Relaxed structures from a DFT study of Sn on Si's site at the Si core of the basal 90° Shockley partial in SiC (P63mc)

They can include metastable forms and reference structures, such as a clean host or a free molecule. Learned potentials proposed many of the starting structures, and made any amorphous part.

The defect in the dipole's cell (C448Si447Sn), relaxed in r2SCAN:
896
Lattice="19.5527 -20.1928 -1.5565 17.7566 20.1928 1.5522 0 0 12.3107" pbc="T T T"
Si 8.976 -2.386 -0.185
C 8.891 -5.503 -0.063
C 17.58 -17.966 -0.014
Si 19.371 -17.343 -0.009
C 19.455 -15.45 -0.011
Si 15.938 -14.797 -0.011
Si 21.243 -14.824 -0.012
C 15.969 -12.906 -0.011
C 21.283 -12.922 -0.013
Si 14.205 -12.275 -0.011
Si 19.511 -12.289 -0.012
Si 24.853 -12.311 -0.021
C 14.204 -10.401 -0.012
C 19.52 -10.397 -0.011
C 24.865 -10.399 -0.015
Si 12.429 -9.789 -0.013
Si 17.742 -9.766 -0.011
Si 23.082 -9.758 -0.013
Si 28.434 -9.763 -0.018
C 12.412 -7.916 -0.018
C 17.719 -7.874 -0.01
C 23.073 -7.849 -0.01
C 28.445 -7.833 -0.011
Si 8.884 -7.351 -0.035
Si 14.171 -7.283 -0.012
Si 19.488 -7.242 -0.009
Si 24.854 -7.204 -0.009
Si 30.244 -7.22 -0.013
C 14.129 -5.406 -0.009
C 19.433 -5.351 -0.008
C 24.82 -5.296 -0.002
C 30.279 -5.311 -0.013
Si 10.645 -4.886 -0.019
Si 5.412 -4.811 -0.021
Si 15.873 -4.748 -0.006
Si 21.198 -4.706 -0.009
Si 32.1 -4.7 -0.008
C 10.654 -3.055 -0.009
C 5.494 -2.925 -0.019
C 15.771 -2.857 0.001
C 21.08 -2.81 -0.01
C 32.211 -2.794 -0.002
Si 13.987 -2.254 0.003
Si 3.795 -2.237 0.01
Si 19.261 -2.197 -0.005
Si 24.616 -2.115 0.036
Si 30.443 -2.125 -0.012
C 13.783 -0.367 0.027
C 19.05 -0.312 -0.001
C 36.017 -0.305 -0.006
Si 26.602 -4.63 0.057
C 4.058 -0.345 0.071
Si 5.934 0.244 0.122
Si 11.99 0.229 0.071
C 26.477 -2.724 0.24
Si 27.151 0.589 0.393
Si 9.406 0.205 1.201
C 8.074 -3.027 1.362
Si 25.065 0.551 1.414
C 8.967 2.095 1.412
C 20.233 -17.98 1.533
C 22.12 -15.466 1.529
C 16.806 -15.434 1.527
Si 23.92 -14.851 1.521
Si 18.584 -14.809 1.527
C 13.325 -12.883 1.528
C 18.622 -12.913 1.527
C 23.953 -12.94 1.52
Si 16.856 -12.282 1.527
Si 22.178 -12.296 1.525
C 11.549 -10.409 1.527
C 16.859 -10.399 1.527
C 22.19 -10.396 1.527
C 27.54 -10.411 1.521
Si 9.773 -9.805 1.524
Si 15.084 -9.777 1.527
Si 20.407 -9.763 1.528
Si 25.76 -9.756 1.524
C 9.765 -7.941 1.512
C 15.062 -7.894 1.526
C 20.389 -7.863 1.53
C 25.763 -7.835 1.529
Si 11.53 -7.324 1.526
Si 16.823 -7.257 1.529
Si 22.165 -7.227 1.529
Si 27.552 -7.195 1.536
C 6.259 -5.454 1.515
C 11.509 -5.463 1.529
C 16.77 -5.372 1.532
C 22.113 -5.333 1.532
Si 8.031 -4.876 1.457
Si 13.241 -4.787 1.53
Si 18.524 -4.726 1.532
Si 23.884 -4.676 1.536
Si 29.389 -4.665 1.53
C 2.895 -2.87 1.541
C 13.167 -2.896 1.541
C 18.407 -2.833 1.534
C 23.747 -2.781 1.549
C 29.456 -2.764 1.525
Si 6.376 -2.357 1.526
Si 11.396 -2.311 1.526
Si 16.606 -2.216 1.541
Si 21.921 -2.174 1.54
Si 33.143 -2.178 1.534
C 21.681 -0.291 1.535
C 33.368 -0.283 1.501
Si 19.885 0.33 1.543
Si 35.167 0.335 1.524
Si 29.924 0.39 1.521
C 14.38 2.177 1.55
C 19.719 2.222 1.544
Si 5.183 2.797 1.544
Si 10.752 2.757 1.515
Si 16.151 2.821 1.546
Si 21.462 2.869 1.543
Si 31.856 2.892 1.544
C 5.249 4.697 1.535
C 10.687 4.659 1.53
C 16.066 4.712 1.542
C 21.392 4.753 1.547
C 31.92 4.778 1.543
Si 7.056 5.307 1.508
Si 12.469 5.314 1.539
Si 17.836 5.356 1.543
Si 28.423 5.463 1.55
C 7.077 7.229 1.526
C 12.444 7.225 1.54
C 17.798 7.251 1.543
C 23.116 7.289 1.549
C 28.425 7.327 1.544
Si 10.655 7.852 1.537
Si 16.013 7.869 1.543
Si 21.34 7.891 1.545
Si 26.649 7.92 1.55
C 10.659 9.769 1.541
C 16.009 9.763 1.543
C 21.329 9.768 1.543
C 26.644 9.78 1.539
Si 14.232 10.398 1.543
Si 19.559 10.397 1.543
Si 24.867 10.387 1.541
C 14.256 12.305 1.546
C 19.574 12.288 1.544
C 24.867 12.253 1.535
Si 16.045 12.927 1.546
Si 21.349 12.9 1.542
C 16.103 14.822 1.549
C 21.393 14.782 1.542
Si 17.899 15.449 1.549
C 27.562 -5.28 1.553
Si 27.646 -2.097 1.643
C 11.155 -0.421 1.592
C 1.349 -0.317 1.551
C 16.388 -0.331 1.559
Si 3.155 0.303 1.567
Si 14.567 0.284 1.583
C 3.354 2.194 1.55
C 30.081 2.285 1.558
C 24.899 2.404 1.555
Si 26.651 3.014 1.612
C 26.658 4.864 1.58
Si 23.142 5.412 1.555
C 18.015 17.345 1.555
Si 16.268 17.993 1.553
C 28.147 -0.237 1.731
C 6.747 -0.522 1.758
C 8.279 -0.526 2.471
Si 8.81 -2.357 2.905
Si 8.884 -7.338 3.046
C 8.88 -5.478 3.02
Si 10.619 -4.831 3.049
Si 24.673 -2.118 3.049
C 30.82 -0.252 3.012
C 24.402 -0.233 3.005
Si 7.942 2.719 2.971
C 7.954 4.641 3.025
C 17.575 -17.966 3.065
Si 19.367 -17.342 3.069
C 19.452 -15.449 3.067
Si 15.948 -14.783 3.067
Si 21.241 -14.823 3.066
C 15.976 -12.898 3.067
C 21.281 -12.921 3.064
Si 14.208 -12.277 3.068
Si 19.51 -12.289 3.066
Si 24.855 -12.313 3.057
C 14.206 -10.405 3.067
C 19.519 -10.397 3.067
C 24.867 -10.401 3.063
Si 12.432 -9.794 3.065
Si 17.74 -9.768 3.067
Si 23.084 -9.757 3.065
Si 28.435 -9.765 3.063
C 12.418 -7.926 3.06
C 17.718 -7.875 3.068
C 23.076 -7.846 3.067
C 28.446 -7.838 3.073
Si 14.173 -7.284 3.064
Si 19.486 -7.243 3.069
Si 24.859 -7.2 3.067
Si 30.239 -7.212 3.074
C 14.132 -5.407 3.064
C 19.43 -5.354 3.071
C 24.831 -5.289 3.069
C 30.269 -5.294 3.082
Si 5.413 -4.817 3.064
Si 15.872 -4.747 3.071
Si 21.193 -4.708 3.071
Si 32.095 -4.702 3.073
Si 26.623 -4.623 3.08
C 5.501 -2.939 3.072
C 10.576 -2.936 3.056
C 15.767 -2.853 3.077
C 21.066 -2.816 3.075
C 32.191 -2.806 3.076
C 26.569 -2.691 3.104
Si 3.791 -2.247 3.08
Si 13.977 -2.248 3.085
Si 19.253 -2.199 3.076
Si 30.418 -2.116 3.067
C 13.697 -0.366 3.14
C 3.976 -0.349 3.109
C 19.038 -0.314 3.075
C 36.006 -0.303 3.075
Si 5.768 0.241 3.146
Si 0.508 0.321 3.093
Si 17.241 0.311 3.087
Si 22.545 0.362 3.053
Si 32.565 0.358 3.051
C 6.069 2.131 3.067
C 11.661 2.119 3.086
C 17.066 2.205 3.083
C 22.347 2.25 3.084
C 32.71 2.253 3.076
Si 2.489 2.83 3.092
Si 13.451 2.782 3.089
Si 18.82 2.845 3.08
Si 24.062 2.938 3.106
Si 34.485 2.869 3.076
Si 29.274 2.999 3.093
C 13.376 4.68 3.08
C 18.738 4.731 3.082
C 24.025 4.809 3.105
C 29.298 4.852 3.083
Si 9.758 5.278 3.064
Si 15.156 5.334 3.082
Si 20.497 5.376 3.084
Si 31.069 5.436 3.082
Si 25.777 5.456 3.112
C 9.758 7.206 3.074
C 15.122 7.237 3.082
C 20.462 7.265 3.084
C 25.767 7.32 3.094
Si 7.978 7.861 3.068
Si 13.334 7.857 3.081
Si 18.682 7.879 3.082
Si 23.991 7.91 3.088
Si 29.31 7.921 3.083
C 13.335 9.763 3.082
C 18.673 9.766 3.082
C 23.983 9.775 3.081
Si 11.556 10.412 3.082
Si 16.9 10.398 3.082
Si 22.211 10.393 3.081
C 11.575 12.333 3.087
C 16.923 12.296 3.084
C 22.218 12.273 3.08
Si 13.373 12.944 3.085
Si 18.703 12.918 3.084
Si 23.992 12.87 3.074
C 13.424 14.843 3.088
C 18.759 14.808 3.086
Si 20.544 15.428 3.084
Si 15.233 15.464 3.089
C 15.348 17.362 3.093
Si 18.919 17.979 3.095
Si 11.819 0.22 3.187
C 27.521 2.383 3.15
Si 27.871 0.57 3.442
Si 8.341 0.214 4.293
C 8.06 -3.006 4.496
Si 29.968 0.538 4.47
C 8.796 2.082 4.502
C 20.232 -17.979 4.606
Si 22.038 -17.359 4.61
C 22.119 -15.465 4.603
C 16.804 -15.436 4.606
Si 18.583 -14.811 4.607
Si 23.919 -14.85 4.596
C 13.322 -12.89 4.607
C 18.622 -12.914 4.606
C 23.953 -12.939 4.596
Si 16.856 -12.282 4.607
Si 22.178 -12.296 4.602
C 11.55 -10.409 4.604
C 16.859 -10.399 4.607
C 22.19 -10.395 4.604
C 27.539 -10.414 4.598
Si 9.774 -9.806 4.599
Si 15.084 -9.775 4.605
Si 20.408 -9.762 4.605
Si 25.761 -9.756 4.602
C 9.766 -7.943 4.585
C 15.061 -7.891 4.604
C 20.391 -7.861 4.607
C 25.762 -7.832 4.607
Si 11.529 -7.322 4.59
Si 16.822 -7.257 4.607
Si 22.168 -7.223 4.607
Si 27.547 -7.185 4.611
C 6.26 -5.46 4.597
C 11.507 -5.458 4.582
C 16.768 -5.372 4.609
C 22.122 -5.325 4.608
C 27.539 -5.252 4.623
Si 8.023 -4.867 4.556
Si 13.248 -4.798 4.604
Si 18.521 -4.727 4.61
Si 23.9 -4.668 4.606
Si 29.343 -4.61 4.606
C 2.899 -2.865 4.621
C 13.181 -2.918 4.613
C 18.402 -2.834 4.613
C 23.799 -2.765 4.599
C 29.342 -2.635 4.602
Si 11.415 -2.364 4.626
Si 6.38 -2.298 4.608
Si 16.605 -2.217 4.617
Si 21.939 -2.172 4.603
Si 33.135 -2.177 4.607
C 1.365 -0.317 4.64
C 16.4 -0.331 4.624
C 21.685 -0.292 4.582
C 33.363 -0.284 4.606
Si 14.592 0.286 4.641
Si 19.885 0.329 4.603
Si 35.162 0.336 4.616
Si 25.113 0.391 4.602
C 3.369 2.189 4.634
C 14.395 2.18 4.623
C 19.715 2.221 4.618
C 24.952 2.29 4.634
C 30.138 2.389 4.622
Si 10.682 2.684 4.598
Si 5.203 2.782 4.627
Si 16.158 2.824 4.621
Si 21.456 2.868 4.619
Si 31.89 2.935 4.618
C 10.654 4.618 4.609
C 5.256 4.687 4.615
C 16.07 4.714 4.62
C 21.389 4.754 4.623
C 31.939 4.807 4.619
Si 7.063 5.293 4.587
Si 12.452 5.294 4.616
Si 17.838 5.357 4.621
Si 23.135 5.422 4.63
Si 28.423 5.449 4.632
C 7.08 7.221 4.603
C 12.436 7.213 4.617
C 17.799 7.252 4.621
C 23.112 7.296 4.626
C 28.424 7.318 4.624
Si 10.653 7.851 4.614
Si 16.014 7.869 4.62
Si 21.337 7.893 4.623
Si 26.65 7.919 4.628
C 10.659 9.767 4.618
C 16.009 9.763 4.621
C 21.327 9.77 4.62
C 26.644 9.779 4.617
Si 14.232 10.401 4.62
Si 19.558 10.397 4.621
Si 24.869 10.388 4.618
C 14.257 12.307 4.623
C 19.574 12.287 4.622
C 24.868 12.258 4.612
Si 16.046 12.928 4.623
Si 21.349 12.899 4.62
C 16.104 14.822 4.626
C 21.393 14.78 4.621
Si 17.899 15.45 4.627
C 18.014 17.349 4.634
Si 16.265 17.993 4.631
Si 27.378 -2.061 4.67
C 6.596 -0.402 4.687
Si 3.183 0.298 4.666
Si 26.663 2.978 4.678
C 26.658 4.839 4.651
C 11.024 -0.534 4.836
C 26.891 -0.227 4.798
C 9.483 -0.554 5.513
Si 8.976 -2.386 5.97
C 17.58 -17.966 6.141
Si 19.371 -17.343 6.146
C 19.455 -15.45 6.145
Si 15.938 -14.796 6.144
Si 21.243 -14.824 6.143
C 15.969 -12.906 6.144
C 21.283 -12.922 6.142
Si 14.205 -12.274 6.144
Si 19.511 -12.289 6.143
Si 24.853 -12.311 6.135
C 14.204 -10.401 6.143
C 19.52 -10.397 6.144
C 24.865 -10.4 6.14
Si 12.429 -9.789 6.142
Si 17.741 -9.766 6.144
Si 23.083 -9.757 6.143
Si 28.435 -9.767 6.137
C 12.411 -7.916 6.137
C 17.719 -7.874 6.145
C 23.075 -7.846 6.145
C 28.446 -7.84 6.143
Si 8.884 -7.351 6.121
Si 14.17 -7.283 6.144
Si 19.487 -7.242 6.146
Si 24.858 -7.2 6.146
Si 30.239 -7.213 6.135
C 8.891 -5.503 6.092
C 14.129 -5.406 6.147
C 19.432 -5.352 6.147
C 30.267 -5.294 6.131
Si 10.645 -4.886 6.136
Si 5.412 -4.811 6.134
Si 15.872 -4.749 6.149
Si 21.195 -4.707 6.146
Si 32.089 -4.694 6.141
C 10.654 -3.055 6.146
C 5.495 -2.925 6.136
C 21.072 -2.812 6.142
C 32.172 -2.788 6.136
Si 19.256 -2.198 6.149
Si 30.381 -2.113 6.123
C 24.228 -0.258 6.105
C 36.017 -0.304 6.148
C 30.641 -0.219 6.079
Si 22.483 0.352 6.13
Si 32.498 0.369 6.124
C 11.688 2.12 6.141
Si 7.953 2.722 6.09
C 7.957 4.644 6.125
Si 9.759 5.281 6.144
Si 7.978 7.86 6.145
C 24.828 -5.286 6.15
Si 26.621 -4.623 6.177
C 15.77 -2.858 6.157
C 26.562 -2.689 6.217
Si 13.986 -2.254 6.159
Si 3.796 -2.237 6.165
Si 24.633 -2.115 6.163
C 13.782 -0.367 6.183
C 4.058 -0.345 6.226
C 19.048 -0.312 6.153
Si 11.99 0.228 6.226
Si 0.504 0.323 6.166
Si 17.236 0.311 6.166
C 6.1 2.141 6.183
C 17.064 2.204 6.163
C 22.341 2.249 6.153
C 32.698 2.254 6.155
C 27.51 2.36 6.229
Si 13.463 2.793 6.153
Si 18.82 2.842 6.159
Si 24.06 2.939 6.157
Si 29.265 2.947 6.177
Si 34.481 2.866 6.158
C 13.381 4.687 6.155
C 18.738 4.73 6.16
C 24.023 4.808 6.16
C 29.291 4.821 6.17
Si 15.159 5.337 6.157
Si 20.497 5.375 6.162
Si 31.062 5.425 6.16
Si 25.778 5.45 6.181
C 9.759 7.207 6.151
C 15.124 7.239 6.158
C 20.462 7.264 6.161
C 25.767 7.316 6.168
Si 13.335 7.856 6.155
Si 18.682 7.879 6.16
Si 23.992 7.909 6.164
Si 29.31 7.922 6.16
C 13.336 9.761 6.157
C 18.673 9.765 6.16
C 23.984 9.774 6.158
Si 11.558 10.409 6.157
Si 16.9 10.397 6.16
Si 22.211 10.393 6.159
C 11.579 12.327 6.161
C 16.923 12.296 6.161
C 22.219 12.272 6.158
Si 13.374 12.944 6.162
Si 18.704 12.918 6.161
Si 23.993 12.868 6.153
C 13.425 14.843 6.165
C 18.76 14.808 6.163
Si 20.545 15.431 6.163
Si 15.232 15.463 6.165
C 15.343 17.362 6.168
Si 18.922 17.98 6.174
Si 5.935 0.244 6.277
Si 27.162 0.544 6.527
Si 9.406 0.204 7.357
C 8.074 -3.027 7.518
Si 8.031 -4.876 7.612
Si 25.07 0.541 7.562
C 8.967 2.095 7.568
C 20.233 -17.98 7.688
C 22.12 -15.466 7.684
C 16.806 -15.434 7.682
Si 23.92 -14.851 7.676
Si 18.584 -14.809 7.682
C 13.326 -12.88 7.684
C 18.622 -12.913 7.682
C 23.953 -12.94 7.676
Si 16.856 -12.282 7.682
Si 22.178 -12.297 7.68
C 11.549 -10.409 7.682
C 16.859 -10.399 7.682
C 22.19 -10.396 7.681
C 27.54 -10.411 7.677
Si 9.773 -9.805 7.68
Si 15.084 -9.776 7.683
Si 20.407 -9.763 7.683
Si 25.76 -9.757 7.679
C 9.765 -7.941 7.667
C 15.062 -7.893 7.681
C 20.389 -7.864 7.684
C 25.762 -7.836 7.683
Si 11.53 -7.324 7.681
Si 16.823 -7.257 7.684
Si 22.164 -7.228 7.684
Si 27.553 -7.197 7.684
C 6.259 -5.454 7.671
C 11.509 -5.463 7.685
C 16.77 -5.372 7.687
C 22.113 -5.333 7.685
C 27.562 -5.284 7.69
Si 13.241 -4.787 7.685
Si 18.524 -4.726 7.687
Si 23.884 -4.677 7.686
Si 29.39 -4.666 7.684
C 2.895 -2.87 7.696
C 13.167 -2.896 7.697
C 18.408 -2.833 7.69
C 23.749 -2.782 7.678
C 29.459 -2.765 7.688
Si 6.376 -2.357 7.681
Si 11.396 -2.311 7.681
Si 16.606 -2.217 7.697
Si 21.923 -2.175 7.682
Si 33.143 -2.178 7.671
Si 27.649 -2.102 7.716
C 11.155 -0.421 7.747
C 1.349 -0.317 7.705
C 16.388 -0.331 7.714
C 21.682 -0.292 7.684
C 33.368 -0.283 7.653
Si 3.155 0.303 7.722
Si 14.567 0.284 7.738
Si 19.886 0.33 7.695
Si 35.167 0.335 7.678
Si 29.922 0.389 7.68
C 3.354 2.194 7.706
C 14.38 2.177 7.705
C 19.719 2.222 7.697
C 30.081 2.286 7.715
C 24.906 2.395 7.71
Si 5.183 2.797 7.699
Si 10.752 2.756 7.67
Si 16.151 2.821 7.701
Si 21.462 2.868 7.695
Si 31.857 2.892 7.699
C 5.249 4.697 7.69
C 10.687 4.659 7.686
C 16.066 4.712 7.698
C 21.392 4.753 7.701
C 31.92 4.779 7.699
C 26.66 4.858 7.728
Si 7.056 5.307 7.663
Si 12.469 5.314 7.694
Si 17.836 5.355 7.698
Si 23.142 5.411 7.706
Si 28.424 5.462 7.704
C 7.077 7.228 7.681
C 12.444 7.224 7.695
C 17.798 7.251 7.699
C 23.116 7.289 7.702
C 28.425 7.326 7.699
Si 10.655 7.85 7.692
Si 16.013 7.868 7.698
Si 21.34 7.891 7.7
Si 26.65 7.92 7.704
C 10.659 9.767 7.695
C 16.009 9.763 7.698
C 21.329 9.768 7.698
C 26.644 9.78 7.694
Si 14.232 10.398 7.697
Si 19.559 10.397 7.699
Si 24.868 10.386 7.696
C 14.257 12.304 7.699
C 19.575 12.287 7.699
C 24.867 12.253 7.691
Si 16.046 12.927 7.7
Si 21.35 12.9 7.697
C 16.104 14.821 7.702
C 21.393 14.782 7.698
Si 17.899 15.449 7.703
C 18.015 17.345 7.708
Si 16.269 17.993 7.703
Si 26.657 3.006 7.755
C 6.747 -0.522 7.913
C 28.145 -0.239 7.897
C 8.279 -0.526 8.627
C 26.493 -2.741 9.077
Si 8.81 -2.357 9.061
Si 7.942 2.719 9.126
C 17.576 -17.966 9.221
Si 19.368 -17.342 9.224
C 19.452 -15.449 9.222
Si 15.949 -14.784 9.222
Si 21.241 -14.823 9.221
C 15.976 -12.899 9.223
C 21.281 -12.921 9.219
Si 14.208 -12.276 9.224
Si 19.51 -12.289 9.221
Si 24.855 -12.313 9.213
C 14.207 -10.404 9.223
C 19.519 -10.397 9.222
C 24.867 -10.4 9.218
Si 12.432 -9.794 9.22
Si 17.741 -9.768 9.222
Si 23.083 -9.759 9.22
Si 28.434 -9.763 9.219
C 12.418 -7.926 9.215
C 17.718 -7.875 9.223
C 23.073 -7.85 9.223
C 28.445 -7.832 9.227
Si 8.884 -7.338 9.201
Si 14.173 -7.284 9.219
Si 19.487 -7.243 9.224
Si 24.854 -7.207 9.222
Si 30.244 -7.221 9.223
C 8.88 -5.479 9.175
C 14.132 -5.407 9.22
C 19.432 -5.353 9.226
C 24.821 -5.303 9.221
C 30.282 -5.313 9.225
Si 5.412 -4.817 9.22
Si 10.619 -4.831 9.205
Si 15.872 -4.747 9.226
Si 21.196 -4.708 9.225
Si 32.107 -4.708 9.221
Si 26.607 -4.64 9.199
C 5.5 -2.939 9.228
C 10.576 -2.936 9.212
C 15.768 -2.853 9.234
C 21.075 -2.815 9.226
C 32.23 -2.813 9.215
Si 3.79 -2.247 9.235
Si 13.978 -2.248 9.241
Si 19.258 -2.199 9.23
Si 24.657 -2.122 9.177
Si 30.478 -2.129 9.202
C 19.041 -0.314 9.229
C 30.826 -0.257 9.166
C 36.006 -0.303 9.229
C 24.395 -0.232 9.157
Si 0.508 0.321 9.248
Si 17.243 0.311 9.242
Si 22.542 0.362 9.202
Si 32.569 0.358 9.205
C 6.069 2.131 9.222
C 11.661 2.119 9.241
C 17.067 2.204 9.238
C 22.346 2.251 9.236
C 32.71 2.253 9.232
Si 2.489 2.83 9.247
Si 13.451 2.782 9.245
Si 18.821 2.844 9.235
Si 34.486 2.869 9.232
Si 29.279 3.009 9.248
C 7.954 4.641 9.181
C 13.376 4.68 9.236
C 18.738 4.731 9.237
C 29.301 4.859 9.239
Si 9.758 5.278 9.22
Si 15.156 5.334 9.238
Si 20.497 5.376 9.238
Si 31.071 5.439 9.238
C 9.758 7.206 9.229
C 15.122 7.237 9.237
C 20.462 7.265 9.238
C 25.768 7.318 9.247
Si 7.978 7.861 9.224
Si 13.334 7.857 9.236
Si 18.683 7.879 9.237
Si 23.992 7.909 9.242
Si 29.31 7.921 9.238
C 13.335 9.763 9.237
C 18.673 9.766 9.237
C 23.983 9.774 9.236
Si 11.556 10.412 9.233
Si 16.9 10.398 9.237
Si 22.211 10.393 9.236
C 11.575 12.332 9.234
C 16.923 12.296 9.239
C 22.219 12.273 9.235
Si 13.373 12.944 9.235
Si 18.703 12.918 9.239
Si 23.992 12.87 9.229
C 13.424 14.843 9.233
C 18.759 14.808 9.241
Si 20.544 15.428 9.239
Si 15.233 15.464 9.238
C 15.348 17.362 9.237
Si 18.919 17.979 9.249
C 13.697 -0.366 9.296
C 3.975 -0.349 9.265
Si 5.768 0.241 9.301
Si 11.819 0.22 9.342
C 27.527 2.41 9.298
Si 24.059 2.945 9.255
C 24.024 4.813 9.254
Si 25.778 5.453 9.263
Si 27.863 0.61 9.594
Si 8.341 0.214 10.448
Si 29.971 0.531 10.624
C 9.766 -7.943 10.74
Si 11.529 -7.322 10.745
C 11.508 -5.458 10.738
Si 8.023 -4.867 10.711
C 8.06 -3.006 10.651
C 21.687 -0.291 10.737
C 8.796 2.082 10.658
Si 7.063 5.294 10.742
C 20.232 -17.979 10.762
Si 22.038 -17.359 10.765
C 22.119 -15.464 10.758
C 16.804 -15.436 10.761
Si 18.583 -14.811 10.762
Si 23.919 -14.85 10.751
C 13.323 -12.888 10.762
C 18.622 -12.914 10.761
C 23.953 -12.939 10.752
Si 16.856 -12.282 10.762
Si 22.177 -12.297 10.757
C 11.55 -10.408 10.759
C 16.859 -10.398 10.762
C 22.19 -10.397 10.759
C 27.539 -10.412 10.754
Si 9.773 -9.806 10.755
Si 15.084 -9.774 10.761
Si 20.408 -9.762 10.761
Si 25.762 -9.754 10.757
C 15.061 -7.891 10.76
C 20.391 -7.861 10.762
C 25.763 -7.829 10.762
Si 16.823 -7.256 10.762
Si 22.168 -7.224 10.762
Si 27.547 -7.173 10.767
C 6.26 -5.461 10.752
C 16.77 -5.371 10.765
C 22.122 -5.326 10.764
C 27.541 -5.22 10.778
Si 13.248 -4.798 10.759
Si 18.523 -4.726 10.765
Si 23.902 -4.672 10.762
Si 29.391 -4.648 10.76
C 2.897 -2.865 10.776
C 13.181 -2.918 10.769
C 18.407 -2.834 10.769
C 23.811 -2.766 10.755
C 29.561 -2.722 10.752
Si 11.415 -2.364 10.781
Si 6.379 -2.298 10.764
Si 16.608 -2.217 10.772
Si 21.946 -2.171 10.759
Si 33.15 -2.18 10.762
Sn 27.481 -2.07 10.82
C 6.596 -0.402 10.843
C 1.364 -0.317 10.796
C 16.402 -0.331 10.78
C 33.367 -0.286 10.76
Si 3.183 0.298 10.822
Si 14.593 0.286 10.796
Si 19.886 0.329 10.758
Si 35.165 0.335 10.771
Si 25.075 0.426 10.759
C 3.369 2.189 10.789
C 14.396 2.18 10.778
C 19.715 2.222 10.773
C 24.935 2.316 10.789
C 30.136 2.387 10.778
Si 10.682 2.684 10.754
Si 5.203 2.782 10.782
Si 16.159 2.824 10.776
Si 21.456 2.868 10.774
Si 31.889 2.934 10.774
Si 26.659 2.985 10.835
C 10.654 4.618 10.765
C 5.256 4.687 10.77
C 16.071 4.714 10.775
C 21.39 4.754 10.777
C 26.657 4.845 10.806
C 31.939 4.807 10.775
Si 12.452 5.294 10.771
Si 17.839 5.357 10.776
Si 23.136 5.424 10.783
Si 28.423 5.453 10.788
C 7.08 7.221 10.759
C 12.436 7.214 10.773
C 17.799 7.252 10.776
C 23.112 7.297 10.78
C 28.425 7.32 10.78
Si 10.653 7.852 10.769
Si 16.014 7.869 10.775
Si 21.338 7.894 10.778
Si 26.65 7.919 10.783
C 10.659 9.77 10.772
C 16.009 9.764 10.776
C 21.327 9.77 10.776
C 26.644 9.778 10.772
Si 14.232 10.401 10.775
Si 19.558 10.398 10.776
Si 24.869 10.388 10.773
C 14.256 12.307 10.776
C 19.573 12.287 10.777
C 24.868 12.258 10.767
Si 16.045 12.928 10.777
Si 21.348 12.899 10.775
C 16.103 14.823 10.779
C 21.392 14.78 10.776
Si 17.899 15.451 10.78
C 18.014 17.349 10.786
Si 16.265 17.993 10.782
C 11.024 -0.534 10.991
C 26.843 -0.054 10.966
C 9.483 -0.554 11.668
C 30.65 -0.227 12.234
Si 7.953 2.723 12.245
C 24.221 -0.253 12.269
Si 0.504 0.322 12.322
Si 17.237 0.311 12.322
Si 22.478 0.354 12.292
Si 32.503 0.368 12.279
C 6.1 2.141 12.338
C 11.688 2.121 12.297
C 17.064 2.204 12.318
C 22.336 2.251 12.31
C 32.699 2.253 12.31
Si 13.464 2.794 12.308
Si 18.821 2.842 12.315
Si 34.482 2.866 12.313
Si 24.051 2.951 12.314
Si 29.265 2.955 12.335
C 7.958 4.645 12.28
C 13.381 4.687 12.311
C 18.738 4.73 12.315
C 24.021 4.816 12.318
C 29.293 4.826 12.325
Si 9.759 5.282 12.299
Si 15.159 5.337 12.312
Si 20.498 5.375 12.317
Si 31.063 5.427 12.315
Si 25.777 5.453 12.339
C 9.759 7.209 12.306
C 15.124 7.239 12.313
C 20.462 7.264 12.317
C 25.767 7.318 12.324
Si 7.978 7.861 12.301
Si 13.335 7.856 12.311
Si 18.682 7.879 12.316
Si 23.992 7.909 12.32
Si 29.31 7.922 12.316
C 13.336 9.761 12.312
C 18.673 9.766 12.315
C 23.983 9.774 12.313
Si 11.558 10.408 12.313
Si 16.9 10.398 12.315
Si 22.211 10.393 12.314
C 11.58 12.324 12.316
C 16.922 12.297 12.317
C 22.219 12.272 12.313
Si 13.375 12.942 12.318
Si 18.703 12.919 12.316
Si 23.993 12.868 12.308
C 13.428 14.842 12.321
C 18.759 14.809 12.319
Si 20.544 15.431 12.318
Si 15.236 15.463 12.32
C 15.352 17.361 12.323
Si 18.92 17.98 12.329
C 27.507 2.394 12.4
